Relaxed structures: Cmcm HfSi2(010) on I4/mmm Ca4As2O(001)

8 cells of HfSi2(010) on 5 of Ca4As2O(001), with [10-1] along [2-10]; the film is strained by −1.6% and −1.9% in the plane and +1.6% along its normal. The learned potential PET-MAD placed the film on the substrate, for up to three pairs of terminations. DFT then relaxed up to 6 Å on each side of the interface, with the rest of the substrate held and the rest of the film rigid, and the same atoms of each slab alone.

The interface (30 As, 60 Ca, 32 Hf, 15 O and 64 Si atoms), relaxed in r2SCAN+rVV10:
201
Lattice="4.5304 9.0607 0 -9.0607 4.5304 0 0 0 50.4" pbc="T T F"
Ca 0.002 0.004 7.573
Ca -4.529 4.535 7.573
Ca 0.001 4.535 7.573
Ca -4.529 9.065 7.573
Ca 0.002 9.065 7.573
As -2.268 2.263 7.979
As -6.798 6.793 7.979
As -2.268 6.793 7.979
As 2.263 6.793 7.979
As -2.268 11.324 7.979
O -4.531 4.529 10.044
O -0.001 4.529 10.044
O -4.531 9.06 10.044
O -0.001 9.06 10.044
O 4.53 9.06 10.044
Ca -0.003 2.265 10.094
Ca -6.798 4.53 10.091
Ca -2.268 4.53 10.091
Ca 2.263 4.53 10.091
Ca -4.533 6.795 10.094
Ca -0.003 6.795 10.094
Ca -2.268 9.061 10.091
Ca 2.263 9.061 10.091
Ca -4.533 11.326 10.094
Ca -0.003 11.326 10.094
As -2.265 2.265 12.191
As -6.796 6.795 12.191
As -2.265 6.795 12.191
As 2.265 6.795 12.191
As -2.265 11.326 12.191
Ca 0 0 12.721
Ca -4.53 4.53 12.721
Ca 0 4.53 12.721
Ca -4.53 9.061 12.721
Ca 0 9.061 12.721
Ca -2.265 2.265 15.136
Ca -6.796 6.795 15.136
Ca -2.265 6.795 15.136
Ca 2.265 6.795 15.136
Ca -2.265 11.326 15.136
As 0 0 15.666
As -4.53 4.53 15.666
As 0 4.53 15.666
As -4.53 9.061 15.666
As 0 9.061 15.666
Ca -4.53 2.265 17.768
O -2.265 2.265 17.768
Ca 0 2.265 17.768
Ca -6.796 4.53 17.768
Ca -2.265 4.53 17.768
Ca 2.265 4.53 17.768
O -6.796 6.795 17.768
Ca -4.53 6.795 17.768
O -2.265 6.795 17.768
Ca 0 6.795 17.768
O 2.265 6.795 17.768
Ca -2.265 9.061 17.768
Ca 2.265 9.061 17.768
Ca -4.53 11.326 17.768
O -2.265 11.326 17.768
As 0 0 19.871
As -4.53 4.53 19.871
As 0 4.53 19.871
As -4.53 9.061 19.871
As 0 9.061 19.871
Ca -2.265 2.265 20.4
Ca -6.796 6.795 20.4
Ca -2.265 6.795 20.4
Ca 2.265 6.795 20.4
Ca -2.265 11.326 20.4
Ca 0 0 22.815
Ca -4.53 4.53 22.815
Ca 0 4.53 22.815
Ca -4.53 9.061 22.815
Ca 0 9.061 22.815
As -2.265 2.265 23.345
As -6.796 6.795 23.345
As -2.265 6.795 23.345
As 2.265 6.795 23.345
As -2.265 11.326 23.345
Ca 0.009 2.281 25.296
Ca -2.281 4.546 25.305
O -0.002 9.051 25.344
Ca 2.271 9.05 25.301
Ca -0.017 11.315 25.294
O -9.057 4.535 25.352
O -4.545 4.53 25.357
O -0.006 4.545 25.355
Ca -6.802 4.533 25.508
Ca 2.249 4.542 25.534
Ca -4.55 6.783 25.534
Ca -0.002 6.798 25.521
Ca -2.255 9.051 25.507
Ca -4.521 11.341 25.523
O -4.533 9.061 25.587
As -2.277 2.273 27.332
As -2.139 11.301 27.642
As -2.274 6.653 27.691
As -6.949 6.815 27.657
As 2.261 6.955 27.682
Ca -0.146 0.376 27.886
Ca -4.422 4.154 27.891
Ca -0.362 4.38 27.9
Ca 0.341 9.227 27.9
Ca -4.508 9.068 28.04
Hf -2.304 2.28 30.242
Hf -6.83 4.555 30.231
Hf -0.053 6.817 30.215
Hf 1.198 3.277 30.415
Hf -3.3 5.786 30.353
Hf 3.207 7.845 30.351
Hf -1.285 10.353 30.39
Si -0.103 1.054 30.788
Si -4.506 3.51 30.791
Si -1.073 4.504 30.82
Si -5.596 6.773 30.843
Hf -4.583 9.086 30.806
Si 0.98 9.124 30.816
Si -3.552 11.397 30.816
Si 2.136 5.59 30.994
Si -2.243 8.049 30.98
Si -0.606 2.815 32.46
Si -5.124 5.114 32.494
Si -1.705 6.237 32.496
Si 1.61 7.399 32.501
Si 0.514 10.814 32.457
Si -4.026 13.044 32.488
Si -6.306 8.452 32.65
Si -2.848 9.715 32.636
Hf -2.864 3.979 33.36
Hf 0.502 5.114 33.383
Hf -7.422 6.21 33.395
Hf -3.985 7.367 33.401
Hf -0.598 8.521 33.382
Hf 2.773 9.651 33.36
Hf -5.167 10.798 33.401
Hf -1.73 11.951 33.396
Si -0.046 1.153 35.508
Si -2.312 2.285 35.507
Si -4.576 3.418 35.508
Si 1.086 3.418 35.507
Si -6.843 4.551 35.507
Si -1.178 4.551 35.508
Si -3.445 5.683 35.507
Si 2.219 5.684 35.508
Si -5.709 6.816 35.508
Si -0.047 6.816 35.507
Si -2.311 7.949 35.508
Si 3.351 7.948 35.507
Si -4.577 9.081 35.507
Si 1.087 9.081 35.508
Si -1.18 10.213 35.507
Si -3.444 11.346 35.508
Hf -0.613 2.853 37.627
Hf -5.144 5.118 37.627
Hf -1.746 6.25 37.627
Hf 1.652 7.383 37.627
Hf -6.276 8.516 37.627
Hf -2.879 9.648 37.627
Hf 0.519 10.781 37.627
Hf -4.011 13.046 37.627
Si -2.879 3.985 38.424
Si 0.519 5.118 38.424
Si -7.409 6.25 38.424
Si -4.011 7.383 38.424
Si -0.614 8.515 38.424
Si 2.784 9.648 38.424
Si -5.144 10.781 38.424
Si -1.746 11.913 38.424
Si -2.312 2.286 39.998
Si 1.086 3.419 39.998
Si -6.842 4.551 39.998
Si -3.445 5.684 39.998
Si -0.047 6.817 39.998
Si 3.351 7.949 39.998
Si -4.577 9.082 39.998
Si -1.179 10.214 39.998
Hf -0.046 1.153 40.702
Hf -4.577 3.418 40.702
Hf -1.179 4.551 40.702
Hf 2.219 5.684 40.702
Hf -5.709 6.816 40.702
Hf -2.311 7.949 40.702
Hf 1.086 9.081 40.702
Hf -3.444 11.347 40.702
Si -0.614 2.858 42.876
Si -2.879 3.986 42.866
Si -5.145 5.123 42.876
Si 0.519 5.118 42.866
Si -7.409 6.251 42.866
Si -1.747 6.255 42.876
Si -4.012 7.383 42.866
Si 1.651 7.388 42.876
Si -6.277 8.521 42.876
Si -0.614 8.516 42.866
Si 2.784 9.649 42.866
Si -2.88 9.653 42.876
Si -5.144 10.781 42.866
Si 0.518 10.786 42.876
Si -1.746 11.914 42.866
Si -4.012 13.051 42.876

The strained slab of Cmcm HfSi2(010) alone (32 Hf and 64 Si atoms), relaxed in r2SCAN+rVV10:
96
Lattice="4.5304 9.0607 0 -9.0607 4.5304 0 0 0 26.88" pbc="T T F"
Si -0.038 1.077 6.597
Si -1.226 4.64 6.597
Hf -2.109 2.366 7.676
Hf 0.845 3.351 7.676
Hf -6.962 4.609 7.755
Hf -3.363 5.639 7.755
Hf -0.115 6.721 7.755
Hf 3.382 8.056 7.755
Hf -4.583 9.092 7.866
Hf -1.211 10.216 7.867
Si -4.567 3.422 8.304
Si 2.178 5.671 8.302
Si -5.758 6.825 8.302
Si -2.328 7.945 8.297
Si 1.089 9.107 8.303
Si -3.467 11.363 8.297
Si -0.632 2.858 9.809
Si -1.73 6.152 9.803
Si -4.064 13.156 9.803
Si -5.163 5.124 9.9
Si 1.633 7.389 9.9
Si -6.284 8.525 9.939
Si -2.897 9.654 9.921
Si 0.49 10.783 9.94
Hf -4.005 7.37 10.741
Hf -0.641 8.491 10.741
Hf -5.154 10.817 10.741
Hf -1.79 11.938 10.741
Hf -2.896 3.973 10.764
Hf 0.51 5.108 10.764
Hf -7.429 6.275 10.764
Hf 2.756 9.669 10.764
Si -0.065 1.159 12.872
Si -2.332 2.292 12.872
Si -4.596 3.425 12.872
Si 1.066 3.424 12.872
Si -6.862 4.557 12.872
Si -1.198 4.557 12.872
Si -3.464 5.69 12.872
Si 2.2 5.69 12.872
Si -5.728 6.822 12.872
Si -0.066 6.822 12.872
Si -2.33 7.955 12.872
Si 3.331 7.955 12.872
Si -4.597 9.087 12.872
Si 1.067 9.088 12.872
Si -1.199 10.22 12.872
Si -3.463 11.353 12.872
Hf -0.633 2.859 14.992
Hf -5.163 5.124 14.992
Hf -1.765 6.257 14.992
Hf 1.632 7.389 14.992
Hf -6.296 8.522 14.992
Hf -2.898 9.655 14.992
Hf 0.5 10.787 14.992
Hf -4.031 13.053 14.992
Si -2.898 3.992 15.788
Si 0.5 5.124 15.788
Si -7.428 6.257 15.788
Si -4.031 7.389 15.788
Si -0.633 8.522 15.788
Si 2.765 9.654 15.788
Si -5.163 10.787 15.788
Si -1.765 11.92 15.788
Si -2.331 2.293 17.362
Si 1.066 3.425 17.362
Si -6.862 4.558 17.362
Si -3.464 5.691 17.362
Si -0.066 6.823 17.362
Si 3.332 7.956 17.362
Si -4.597 9.088 17.362
Si -1.199 10.221 17.362
Hf -0.066 1.16 18.067
Hf -4.596 3.425 18.067
Hf -1.198 4.557 18.067
Hf 2.2 5.69 18.067
Hf -5.729 6.823 18.067
Hf -2.331 7.955 18.067
Hf 1.067 9.088 18.067
Hf -3.463 11.353 18.067
Si -0.634 2.864 20.24
Si -2.898 3.992 20.23
Si -5.164 5.129 20.24
Si 0.499 5.125 20.23
Si -7.429 6.257 20.23
Si -1.766 6.262 20.24
Si -4.031 7.39 20.23
Si 1.631 7.394 20.24
Si -6.297 8.527 20.24
Si -0.633 8.523 20.23
Si -2.899 9.659 20.24
Si 2.765 9.655 20.23
Si -5.164 10.788 20.23
Si 0.499 10.792 20.24
Si -1.766 11.92 20.23
Si -4.032 13.057 20.24

The interface (30 As, 60 Ca, 32 Hf, 15 O and 64 Si atoms), relaxed in r2SCAN+rVV10:
201
Lattice="4.5304 9.0607 0 -9.0607 4.5304 0 0 0 50.4" pbc="T T F"
Ca 0.002 0.004 7.339
Ca -4.529 4.535 7.339
Ca 0.001 4.535 7.339
Ca -4.529 9.065 7.339
Ca 0.002 9.065 7.339
As -2.268 2.263 7.745
As -6.798 6.793 7.745
As -2.268 6.793 7.745
As 2.263 6.793 7.745
As -2.268 11.324 7.745
O -4.531 4.529 9.81
O -0.001 4.529 9.81
O -4.531 9.06 9.81
O -0.001 9.06 9.81
O 4.53 9.06 9.81
Ca -0.003 2.265 9.859
Ca -6.798 4.53 9.857
Ca -2.268 4.53 9.857
Ca 2.263 4.53 9.857
Ca -4.533 6.795 9.859
Ca -0.003 6.795 9.859
Ca -2.268 9.061 9.857
Ca 2.263 9.061 9.857
Ca -4.533 11.326 9.859
Ca -0.003 11.326 9.859
As -2.265 2.265 11.957
As -6.796 6.795 11.957
As -2.265 6.795 11.957
As 2.265 6.795 11.957
As -2.265 11.326 11.957
Ca 0 0 12.487
Ca -4.53 4.53 12.487
Ca 0 4.53 12.487
Ca -4.53 9.061 12.487
Ca 0 9.061 12.487
Ca -2.265 2.265 14.902
Ca -6.796 6.795 14.902
Ca -2.265 6.795 14.902
Ca 2.265 6.795 14.902
Ca -2.265 11.326 14.902
As 0 0 15.431
As -4.53 4.53 15.431
As 0 4.53 15.431
As -4.53 9.061 15.431
As 0 9.061 15.431
Ca -4.53 2.265 17.534
O -2.265 2.265 17.534
Ca 0 2.265 17.534
Ca -6.796 4.53 17.534
Ca -2.265 4.53 17.534
Ca 2.265 4.53 17.534
O -6.796 6.795 17.534
Ca -4.53 6.795 17.534
O -2.265 6.795 17.534
Ca 0 6.795 17.534
O 2.265 6.795 17.534
Ca -2.265 9.061 17.534
Ca 2.265 9.061 17.534
Ca -4.53 11.326 17.534
O -2.265 11.326 17.534
As 0 0 19.636
As -4.53 4.53 19.636
As 0 4.53 19.636
As -4.53 9.061 19.636
As 0 9.061 19.636
Ca -2.265 2.265 20.166
Ca -6.796 6.795 20.166
Ca -2.265 6.795 20.166
Ca 2.265 6.795 20.166
Ca -2.265 11.326 20.166
Ca 0 0 22.581
Ca -4.53 4.53 22.581
Ca 0 4.53 22.581
Ca -4.53 9.061 22.581
Ca 0 9.061 22.581
As -2.265 2.265 23.11
As -6.796 6.795 23.11
As -2.265 6.795 23.11
As 2.265 6.795 23.11
As -2.265 11.326 23.11
O -0.004 0.005 25.14
O -4.526 4.526 25.138
O -0.005 4.526 25.142
Ca -4.509 6.795 25.15
O -4.53 9.061 25.074
O 0.005 9.065 25.143
Ca -4.551 11.326 25.149
Ca -4.51 2.267 25.185
Ca -0.021 2.264 25.185
Ca -6.795 4.531 25.175
Ca -2.264 4.51 25.184
Ca 0 6.796 25.177
Ca -6.796 9.04 25.154
Ca -2.264 9.082 25.154
Ca 2.264 9.082 25.183
As -2.265 2.266 27.243
As 2.247 6.692 27.272
As -6.687 6.777 27.272
As -2.247 6.9 27.273
As -2.373 11.346 27.273
Ca -4.53 9.062 27.7
Ca -0.025 0.04 27.786
Ca -4.506 4.489 27.79
Ca -0.057 4.504 27.797
Ca 0.057 9.087 27.794
Si 2.264 5.761 29.635
Si -5.758 6.804 29.633
Si -2.261 7.837 29.634
Si -3.302 11.323 29.634
Si 0.057 1.206 30.486
Si -4.586 3.335 30.497
Si -1.198 4.587 30.525
Si 1.2 9.014 30.521
Hf -2.264 2.27 30.839
Hf 1.184 3.49 30.892
Hf -6.796 4.535 30.903
Hf -3.485 5.72 30.888
Hf 0.002 6.8 30.917
Hf 3.487 7.88 30.888
Hf -4.529 9.065 30.852
Hf -1.181 10.11 30.891
Si -0.561 2.84 32.985
Si -2.833 3.974 32.986
Si -5.107 5.107 32.99
Si 0.572 5.109 32.996
Si -7.362 6.245 32.982
Si -1.71 6.234 32.98
Si -3.981 7.381 32.959
Si 1.712 7.366 32.98
Si -6.215 8.518 32.957
Si -0.569 8.491 32.995
Si -2.843 9.611 32.957
Si 2.836 9.626 32.986
Si -5.077 10.749 32.959
Si 0.564 10.76 32.985
Si -1.697 11.885 32.982
Si -3.952 13.023 32.991
Hf 0.001 1.137 35.117
Hf -4.529 3.402 35.117
Hf -1.132 4.535 35.117
Hf 2.266 5.667 35.117
Hf -5.662 6.8 35.117
Hf -2.264 7.933 35.117
Hf 1.134 9.065 35.117
Hf -3.397 11.33 35.117
Si -2.264 2.269 35.914
Si 1.134 3.402 35.914
Si -6.795 4.535 35.914
Si -3.397 5.667 35.914
Si 0.001 6.8 35.914
Si 3.399 7.932 35.914
Si -4.529 9.065 35.914
Si -1.132 10.197 35.914
Si -2.828 3.969 37.474
Si 0.57 5.101 37.474
Si -7.359 6.234 37.474
Si -3.961 7.367 37.474
Si -0.563 8.499 37.474
Si 2.835 9.632 37.474
Si -5.093 10.764 37.474
Si -1.696 11.897 37.474
Hf -0.564 2.836 38.269
Hf -5.094 5.101 38.269
Hf -1.696 6.234 38.269
Hf 1.702 7.366 38.269
Hf -6.226 8.499 38.269
Hf -2.829 9.632 38.269
Hf 0.569 10.764 38.269
Hf -3.961 13.029 38.269
Si 0.001 1.139 40.389
Si -2.263 2.275 40.387
Si -4.529 3.404 40.389
Si 1.135 3.407 40.387
Si -6.793 4.54 40.387
Si -1.132 4.537 40.389
Si -3.395 5.672 40.387
Si 2.266 5.669 40.389
Si -5.662 6.802 40.389
Si 0.002 6.805 40.387
Si -2.264 7.934 40.389
Si 3.4 7.938 40.387
Si -4.528 9.07 40.387
Si 1.134 9.067 40.389
Si -1.13 10.203 40.387
Si -3.397 11.332 40.389
Hf -2.831 3.971 42.475
Hf 0.567 5.104 42.475
Hf -7.362 6.236 42.475
Hf -3.964 7.369 42.475
Hf -0.566 8.502 42.475
Hf 2.832 9.634 42.475
Hf -5.096 10.767 42.475
Hf -1.699 11.899 42.475
Si -0.566 2.839 43.21
Si -5.096 5.104 43.21
Si -1.699 6.237 43.21
Si 1.699 7.369 43.21
Si -6.229 8.502 43.21
Si -2.831 9.634 43.21
Si 0.567 10.767 43.21
Si -3.964 13.032 43.21

The strained slab of Cmcm HfSi2(010) alone (32 Hf and 64 Si atoms), relaxed in r2SCAN+rVV10:
96
Lattice="4.5304 9.0607 0 -9.0607 4.5304 0 0 0 26.88" pbc="T T F"
Si 0.003 1.137 6.89
Si -4.528 3.402 6.89
Si -1.13 4.535 6.892
Si 2.268 5.667 6.89
Si -5.66 6.8 6.892
Si -2.262 7.932 6.891
Si 1.135 9.065 6.892
Si -3.395 11.33 6.893
Hf -2.262 2.269 7.625
Hf 1.136 3.402 7.625
Hf -6.793 4.534 7.625
Hf -3.395 5.667 7.625
Hf 0.003 6.8 7.625
Hf 3.401 7.932 7.625
Hf -4.527 9.065 7.625
Hf -1.13 10.197 7.625
Si -0.563 2.835 9.736
Si -2.829 3.967 9.737
Si -5.094 5.1 9.736
Si 0.569 5.1 9.737
Si -7.359 6.233 9.737
Si -1.696 6.233 9.736
Si -3.961 7.365 9.737
Si 1.702 7.365 9.736
Si -6.226 8.498 9.736
Si -0.563 8.498 9.737
Si -2.829 9.63 9.736
Si 2.834 9.63 9.737
Si -5.094 10.763 9.737
Si 0.569 10.763 9.736
Si -1.696 11.896 9.737
Si -3.961 13.028 9.736
Hf 0.003 1.136 11.864
Hf -4.527 3.401 11.864
Hf -1.129 4.533 11.864
Hf 2.268 5.666 11.864
Hf -5.66 6.799 11.864
Hf -2.262 7.931 11.864
Hf 1.136 9.064 11.864
Hf -3.395 11.329 11.864
Si -2.262 2.268 12.66
Si 1.136 3.401 12.66
Si -6.792 4.533 12.66
Si -3.395 5.666 12.66
Si 0.003 6.798 12.66
Si 3.401 7.931 12.66
Si -4.527 9.063 12.66
Si -1.129 10.196 12.66
Si -2.826 3.967 14.221
Si 0.572 5.1 14.221
Si -7.356 6.233 14.221
Si -3.959 7.365 14.221
Si -0.561 8.498 14.221
Si 2.837 9.63 14.221
Si -5.091 10.763 14.221
Si -1.693 11.896 14.221
Hf -0.561 2.835 15.016
Hf -5.092 5.1 15.016
Hf -1.694 6.232 15.016
Hf 1.704 7.365 15.016
Hf -6.224 8.498 15.016
Hf -2.827 9.63 15.016
Hf 0.571 10.763 15.016
Hf -3.959 13.028 15.016
Si 0.003 1.137 17.136
Si -2.261 2.273 17.134
Si -4.527 3.403 17.136
Si 1.137 3.406 17.134
Si -6.791 4.538 17.134
Si -1.129 4.535 17.136
Si -3.393 5.671 17.134
Si 2.268 5.668 17.136
Si -5.66 6.8 17.136
Si 0.005 6.804 17.134
Si -2.262 7.933 17.136
Si 3.402 7.936 17.134
Si -4.526 9.069 17.134
Si 1.136 9.066 17.136
Si -1.128 10.201 17.134
Si -3.395 11.331 17.136
Hf -2.829 3.97 19.222
Hf 0.569 5.102 19.222
Hf -7.359 6.235 19.222
Hf -3.962 7.368 19.222
Hf -0.564 8.5 19.222
Hf 2.834 9.633 19.222
Hf -5.094 10.765 19.222
Hf -1.696 11.898 19.222
Si -0.564 2.837 19.957
Si -5.094 5.103 19.957
Si -1.697 6.235 19.957
Si 1.701 7.368 19.957
Si -6.227 8.5 19.957
Si -2.829 9.633 19.957
Si 0.569 10.765 19.957
Si -3.962 13.031 19.957

The interface (30 As, 60 Ca, 32 Hf, 15 O and 64 Si atoms), relaxed in r2SCAN+rVV10:
201
Lattice="4.5304 9.0607 0 -9.0607 4.5304 0 0 0 50.4" pbc="T T F"
Ca 0.002 0.004 7.577
Ca -4.529 4.535 7.577
Ca 0.001 4.535 7.577
Ca -4.529 9.065 7.577
Ca 0.002 9.065 7.577
As -2.268 2.263 7.982
As -6.798 6.793 7.982
As -2.268 6.793 7.982
As 2.263 6.793 7.982
As -2.268 11.324 7.982
O -4.531 4.529 10.047
O -0.001 4.529 10.047
O -4.531 9.06 10.047
O -0.001 9.06 10.047
O 4.53 9.06 10.047
Ca -0.003 2.265 10.097
Ca -6.798 4.53 10.094
Ca -2.268 4.53 10.094
Ca 2.263 4.53 10.094
Ca -4.533 6.795 10.097
Ca -0.003 6.795 10.097
Ca -2.268 9.061 10.094
Ca 2.263 9.061 10.094
Ca -4.533 11.326 10.097
Ca -0.003 11.326 10.097
As -2.265 2.265 12.195
As -6.796 6.795 12.195
As -2.265 6.795 12.195
As 2.265 6.795 12.195
As -2.265 11.326 12.195
Ca 0 0 12.724
Ca -4.53 4.53 12.724
Ca 0 4.53 12.724
Ca -4.53 9.061 12.724
Ca 0 9.061 12.724
Ca -2.265 2.265 15.14
Ca -6.796 6.795 15.14
Ca -2.265 6.795 15.14
Ca 2.265 6.795 15.14
Ca -2.265 11.326 15.14
As 0 0 15.669
As -4.53 4.53 15.669
As 0 4.53 15.669
As -4.53 9.061 15.669
As 0 9.061 15.669
Ca -4.53 2.265 17.772
O -2.265 2.265 17.772
Ca 0 2.265 17.772
Ca -6.796 4.53 17.772
Ca -2.265 4.53 17.772
Ca 2.265 4.53 17.772
O -6.796 6.795 17.772
Ca -4.53 6.795 17.772
O -2.265 6.795 17.772
Ca 0 6.795 17.772
O 2.265 6.795 17.772
Ca -2.265 9.061 17.772
Ca 2.265 9.061 17.772
Ca -4.53 11.326 17.772
O -2.265 11.326 17.772
As 0 0 19.874
As -4.53 4.53 19.874
As 0 4.53 19.874
As -4.53 9.061 19.874
As 0 9.061 19.874
Ca -2.265 2.265 20.404
Ca -6.796 6.795 20.404
Ca -2.265 6.795 20.404
Ca 2.265 6.795 20.404
Ca -2.265 11.326 20.404
Ca 0 0 22.819
Ca -4.53 4.53 22.819
Ca 0 4.53 22.819
Ca -4.53 9.061 22.819
Ca 0 9.061 22.819
As -2.265 2.265 23.348
As -6.796 6.795 23.348
As -2.265 6.795 23.348
As 2.265 6.795 23.348
As -2.265 11.326 23.348
O -0.006 0.011 25.3
Ca -6.795 4.517 25.31
O -4.519 4.537 25.304
O 0.006 9.049 25.301
O -4.542 9.054 25.304
Ca -2.265 9.074 25.31
Ca -4.516 11.326 25.31
Ca -0.014 11.325 25.311
Ca -0.004 2.247 25.498
Ca -2.282 4.534 25.502
O 0 4.53 25.547
Ca -4.53 6.795 25.47
Ca 0.004 6.813 25.497
Ca -6.778 9.056 25.5
Ca 2.266 9.061 25.465
As -2.265 11.325 27.194
As -2.391 2.224 27.601
As -6.761 6.666 27.602
As 2.393 6.836 27.6
As -2.299 6.925 27.602
Ca -4.816 4.344 27.979
Ca -4.247 9.246 27.977
Ca -0.186 9.342 27.979
Ca -4.342 13.306 27.98
Ca 0.003 4.53 28.1
Si -2.763 1.744 30.171
Si -6.263 6.29 30.18
Si -2.791 7.301 30.18
Si 2.769 7.316 30.172
Si -5.07 2.771 30.511
Si -7.296 3.99 30.502
Si -1.758 9.601 30.503
Si -3.985 10.821 30.51
Si -0.602 0.549 30.598
Si 0.484 2.872 30.6
Si -1.658 4.055 30.592
Si 1.664 5.005 30.592
Si -3.978 5.143 30.588
Si -0.478 6.188 30.6
Si -5.076 8.447 30.588
Si 0.608 8.511 30.598
Hf -3.398 3.406 32.635
Hf -7.928 5.665 32.634
Hf -1.126 7.926 32.634
Hf -5.656 10.185 32.635
Hf -2.262 11.326 32.613
Hf -4.527 6.795 32.689
Hf 2.268 9.06 32.679
Hf 0.003 4.53 32.781
Si -1.141 2.26 33.413
Si -5.664 4.533 33.421
Si -2.271 5.669 33.432
Si 1.148 6.801 33.413
Si -6.783 7.922 33.432
Si -3.39 9.058 33.421
Si 0.008 10.195 33.39
Si -4.531 12.456 33.389
Si -0.567 0.56 34.972
Si -5.091 2.826 34.973
Si -1.707 3.958 34.996
Si 1.714 5.103 34.996
Si -6.223 6.226 35.008
Si -2.831 7.365 35.008
Si 0.573 8.501 34.972
Si -3.963 10.765 34.973
Hf -2.828 1.699 35.773
Hf 0.57 2.831 35.773
Hf -7.358 3.964 35.773
Hf -3.961 5.096 35.773
Hf -0.563 6.229 35.773
Hf 2.835 7.362 35.773
Hf -5.093 8.494 35.773
Hf -1.695 9.627 35.773
Si -1.13 2.264 37.892
Si -3.396 3.396 37.892
Si -5.66 4.529 37.892
Si 0.002 4.529 37.892
Si -7.926 5.661 37.892
Si -2.262 5.662 37.892
Si -4.529 6.794 37.892
Si 1.136 6.794 37.892
Si -6.793 7.927 37.892
Si -1.131 7.926 37.892
Si -3.395 9.06 37.892
Si 2.267 9.059 37.892
Si -5.661 10.192 37.892
Si 0.003 10.192 37.892
Si -2.263 11.324 37.892
Si -4.527 12.457 37.892
Hf -0.563 0.565 39.983
Hf -5.094 2.83 39.983
Hf -1.696 3.963 39.983
Hf 1.702 5.095 39.983
Hf -6.226 6.228 39.983
Hf -2.828 7.361 39.983
Hf 0.569 8.493 39.983
Hf -3.961 10.758 39.983
Si -2.828 1.697 40.857
Si 0.569 2.829 40.857
Si -7.359 3.962 40.857
Si -3.961 5.095 40.857
Si -0.563 6.227 40.857
Si 2.834 7.36 40.857
Si -5.094 8.492 40.857
Si -1.696 9.625 40.857
Si -3.399 3.397 42.631
Si -0.001 4.53 42.631
Si -7.929 5.662 42.631
Si -4.532 6.795 42.631
Si -1.134 7.927 42.631
Si 2.264 9.06 42.631
Si -5.664 10.193 42.631
Si -2.266 11.325 42.631
Hf -1.133 2.264 42.882
Hf -5.664 4.529 42.882
Hf -2.266 5.662 42.882
Hf 1.132 6.794 42.882
Hf -6.796 7.927 42.882
Hf -3.399 9.06 42.882
Hf -0.001 10.192 42.882
Hf -4.531 12.457 42.882

The strained slab of Cmcm HfSi2(010) alone (32 Hf and 64 Si atoms), relaxed in r2SCAN+rVV10:
96
Lattice="4.5304 9.0607 0 -9.0607 4.5304 0 0 0 25.6" pbc="T T F"
Si -0.562 0.565 6.579
Si -2.827 1.698 6.581
Si -5.092 2.831 6.58
Si 0.571 2.831 6.58
Si -7.357 3.963 6.58
Si -1.694 3.963 6.579
Si -3.959 5.096 6.58
Si 1.703 5.097 6.58
Si -6.224 6.227 6.579
Si -0.562 6.229 6.58
Si -2.826 7.361 6.579
Si 2.837 7.362 6.58
Si -5.092 8.494 6.58
Si 0.572 8.493 6.58
Si -1.694 9.627 6.58
Si -3.959 10.759 6.579
Hf -3.393 3.396 8.808
Hf 0.005 4.529 8.809
Hf -7.923 5.661 8.808
Hf -4.526 6.794 8.808
Hf -1.128 7.927 8.808
Hf 2.27 9.059 8.809
Hf -5.658 10.192 8.808
Hf -2.26 11.324 8.808
Si -1.128 2.264 9.459
Si -5.658 4.529 9.458
Si -2.261 5.662 9.459
Si 1.137 6.794 9.459
Si -6.791 7.927 9.459
Si -3.393 9.059 9.458
Si 0.005 10.192 9.459
Si -4.526 12.457 9.458
Si -0.561 0.564 11.061
Si -5.092 2.83 11.061
Si -1.694 3.962 11.061
Si 1.704 5.095 11.061
Si -6.224 6.227 11.061
Si -2.827 7.36 11.061
Si 0.571 8.492 11.061
Si -3.959 10.758 11.061
Hf -2.827 1.697 11.869
Hf 0.571 2.83 11.869
Hf -7.357 3.962 11.869
Hf -3.959 5.095 11.869
Hf -0.562 6.227 11.869
Hf 2.836 7.36 11.869
Hf -5.092 8.492 11.869
Hf -1.694 9.625 11.869
Si -1.128 2.262 13.988
Si -3.395 3.394 13.988
Si -5.659 4.527 13.988
Si 0.003 4.527 13.988
Si -7.925 5.66 13.988
Si -2.261 5.66 13.988
Si -4.527 6.792 13.988
Si 1.137 6.793 13.988
Si -6.791 7.925 13.988
Si -1.129 7.925 13.988
Si -3.393 9.058 13.988
Si 2.268 9.057 13.988
Si -5.66 10.19 13.988
Si 0.004 10.19 13.988
Si -2.262 11.323 13.988
Si -4.526 12.456 13.988
Hf -0.562 0.563 16.079
Hf -5.092 2.828 16.079
Hf -1.695 3.961 16.079
Hf 1.703 5.094 16.079
Hf -6.225 6.226 16.079
Hf -2.827 7.359 16.079
Hf 0.571 8.491 16.079
Hf -3.96 10.757 16.079
Si -2.827 1.695 16.953
Si 0.571 2.828 16.953
Si -7.357 3.96 16.953
Si -3.96 5.093 16.953
Si -0.562 6.226 16.953
Si 2.836 7.358 16.953
Si -5.092 8.491 16.953
Si -1.695 9.623 16.953
Si -3.398 3.395 18.727
Si 0 4.528 18.727
Si -7.928 5.66 18.727
Si -4.53 6.793 18.727
Si -1.132 7.926 18.727
Si 2.265 9.058 18.727
Si -5.663 10.191 18.727
Si -2.265 11.323 18.727
Hf -1.132 2.262 18.978
Hf -5.662 4.528 18.978
Hf -2.265 5.66 18.978
Hf 1.133 6.793 18.978
Hf -6.795 7.925 18.978
Hf -3.397 9.058 18.978
Hf 0.001 10.191 18.978
Hf -4.53 12.456 18.978
